Relaxed crystal structures

Lu4MgNi (F-43m), relaxed in r2SCAN:
{"group": "F-43m", "cell": {"a": 13.269}, "sites": [["Lu", "24g", 0.5638, 0.25, 0.25], ["Lu", "24f", 0.1873, 0, 0], ["Lu", "16e", 0.3456, 0.3456, 0.3456], ["Ni", "16e", 0.1417, 0.1417, 0.1417], ["Mg", "16e", 0.5794, 0.5794, 0.5794]]}

CaNiCu4 (P-6m2), relaxed in r2SCAN:
{"group": "P-6m2", "cell": {"a": 4.997, "c": 3.978}, "sites": [["Ca", "1a", 0, 0, 0], ["Ni", "1c", "1/3", "2/3", 0], ["Cu", "1e", "2/3", "1/3", 0], ["Cu", "3k", 0.4991, 0.5009, 0.5]]}

Ca4NiCd (F-43m), relaxed in r2SCAN:
{"group": "F-43m", "cell": {"a": 14.125}, "sites": [["Ca", "24g", 0.5568, 0.25, 0.25], ["Ca", "24f", 0.1936, 0, 0], ["Ca", "16e", 0.345, 0.345, 0.345], ["Ni", "16e", 0.1387, 0.1387, 0.1387], ["Cd", "16e", 0.5783, 0.5783, 0.5783]]}

Sr4NiHg (F-43m), relaxed in r2SCAN:
{"group": "F-43m", "cell": {"a": 14.953}, "sites": [["Sr", "24g", 0.5586, 0.25, 0.25], ["Sr", "24f", 0.1958, 0, 0], ["Sr", "16e", 0.3458, 0.3458, 0.3458], ["Ni", "16e", 0.1393, 0.1393, 0.1393], ["Hg", "16e", 0.5812, 0.5812, 0.5812]]}

Ca4NiAu (Pmc21), relaxed in r2SCAN:
{"group": "Pmc2_1", "cell": {"a": 4.191, "b": 14.593, "c": 5.968}, "sites": [["Ca", "2a", 0, 0.3415, 0.6396], ["Ca", "2a", 0, 0.0863, 0.8893], ["Ca", "2b", 0.5, 0.165, 0.3818], ["Ca", "2b", 0.5, 0.4103, 0.145], ["Ni", "2a", 0, 0.2677, 0.1347], ["Au", "2b", 0.5, 0.2323, 0.8895]]}

Sr4NiAu (Pmc21), relaxed in r2SCAN:
{"group": "Pmc2_1", "cell": {"a": 4.406, "b": 15.711, "c": 6.465}, "sites": [["Sr", "2a", 0, 0.3405, 0.6448], ["Sr", "2a", 0, 0.0887, 0.8769], ["Sr", "2b", 0.5, 0.167, 0.3654], ["Sr", "2b", 0.5, 0.4074, 0.14], ["Ni", "2a", 0, 0.2641, 0.1069], ["Au", "2b", 0.5, 0.2336, 0.8904]]}

Sr4NiAu (Pmc21), relaxed in PBEsol:
{"group": "Pmc2_1", "cell": {"a": 4.349, "b": 15.395, "c": 6.345}, "sites": [["Sr", "2a", 0, 0.3408, 0.6448], ["Sr", "2a", 0, 0.0882, 0.8809], ["Sr", "2b", 0.5, 0.1666, 0.37], ["Sr", "2b", 0.5, 0.4079, 0.1426], ["Ni", "2a", 0, 0.265, 0.1145], ["Au", "2b", 0.5, 0.2332, 0.8909]]}

Sr4NiPt (R-3m), relaxed in PBEsol:
{"group": "R-3m", "cell": {"a": 4.32, "c": 39.879}, "sites": [["Pt", "3a", 0, 0, 0], ["Ni", "3b", 0, 0, 0.5], ["Sr", "6c", 0, 0, 0.1281], ["Sr", "6c", 0, 0, 0.373]]}

Ba4NiAu (Pmc21), relaxed in PBEsol:
{"group": "Pmc2_1", "cell": {"a": 4.475, "b": 16.03, "c": 6.776}, "sites": [["Ba", "2a", 0, 0.3438, 0.6536], ["Ba", "2a", 0, 0.0893, 0.8656], ["Ba", "2b", 0.5, 0.1709, 0.3479], ["Ba", "2b", 0.5, 0.4039, 0.145], ["Ni", "2a", 0, 0.262, 0.085], ["Au", "2b", 0.5, 0.2337, 0.8784]]}

Sr4NiAg (Pmc21), relaxed in r2SCAN:
{"group": "Pmc2_1", "cell": {"a": 4.429, "b": 15.718, "c": 6.57}, "sites": [["Sr", "2a", 0, 0.3439, 0.645], ["Sr", "2a", 0, 0.0864, 0.8756], ["Sr", "2b", 0.5, 0.1669, 0.3596], ["Sr", "2b", 0.5, 0.4073, 0.1431], ["Ni", "2a", 0, 0.2639, 0.1041], ["Ag", "2b", 0.5, 0.2345, 0.8912]]}

Sr4NiPd (Pmc21), relaxed in PBEsol:
{"group": "Pmc2_1", "cell": {"a": 4.271, "b": 15.28, "c": 6.344}, "sites": [["Sr", "2a", 0, 0.3385, 0.6489], ["Sr", "2a", 0, 0.0915, 0.8759], ["Sr", "2b", 0.5, 0.1661, 0.3654], ["Sr", "2b", 0.5, 0.4065, 0.143], ["Ni", "2a", 0, 0.2646, 0.1157], ["Pd", "2b", 0.5, 0.2349, 0.8935]]}

Sr4NiAu (P21/m), relaxed in r2SCAN:
{"group": "P2_1/m", "cell": {"a": 6.642, "b": 4.368, "c": 15.721, "beta": 89.71}, "sites": [["Ni", "2e", 0.0637, 0.25, 0.5085], ["Sr", "2e", 0.6598, 0.25, 0.5867], ["Sr", "2e", 0.8621, 0.25, 0.3432], ["Au", "2e", 0.642, 0.25, 0.9795], ["Sr", "2e", 0.1334, 0.25, 0.9105], ["Sr", "2e", 0.3691, 0.25, 0.1636]]}

Sr4NiAu (Pmc21), relaxed in r2SCAN:
{"group": "Pmc2_1", "cell": {"a": 4.868, "b": 9.882, "c": 8.3}, "sites": [["Ni", "2a", 0, 0.8523, 0.245], ["Sr", "2a", 0, 0.4188, 0.5219], ["Sr", "2a", 0, 0.8346, 0.6422], ["Au", "2b", 0.5, 0.6345, 0.7417], ["Sr", "2b", 0.5, 0.092, 0.4847], ["Sr", "2b", 0.5, 0.6864, 0.3521]]}

Sr4NiAu (P21/c), relaxed in r2SCAN:
{"group": "P2_1/c", "cell": {"a": 8.884, "b": 15.622, "c": 6.484, "beta": 89.65}, "sites": [["Ni", "4e", 0.1144, 0.511, 0.0852], ["Au", "4e", 0.6369, 0.5196, 0.1335], ["Sr", "4e", 0.1158, 0.588, 0.6429], ["Sr", "4e", 0.631, 0.5863, 0.6449], ["Sr", "4e", 0.1138, 0.3394, 0.8674], ["Sr", "4e", 0.6335, 0.3443, 0.867]]}
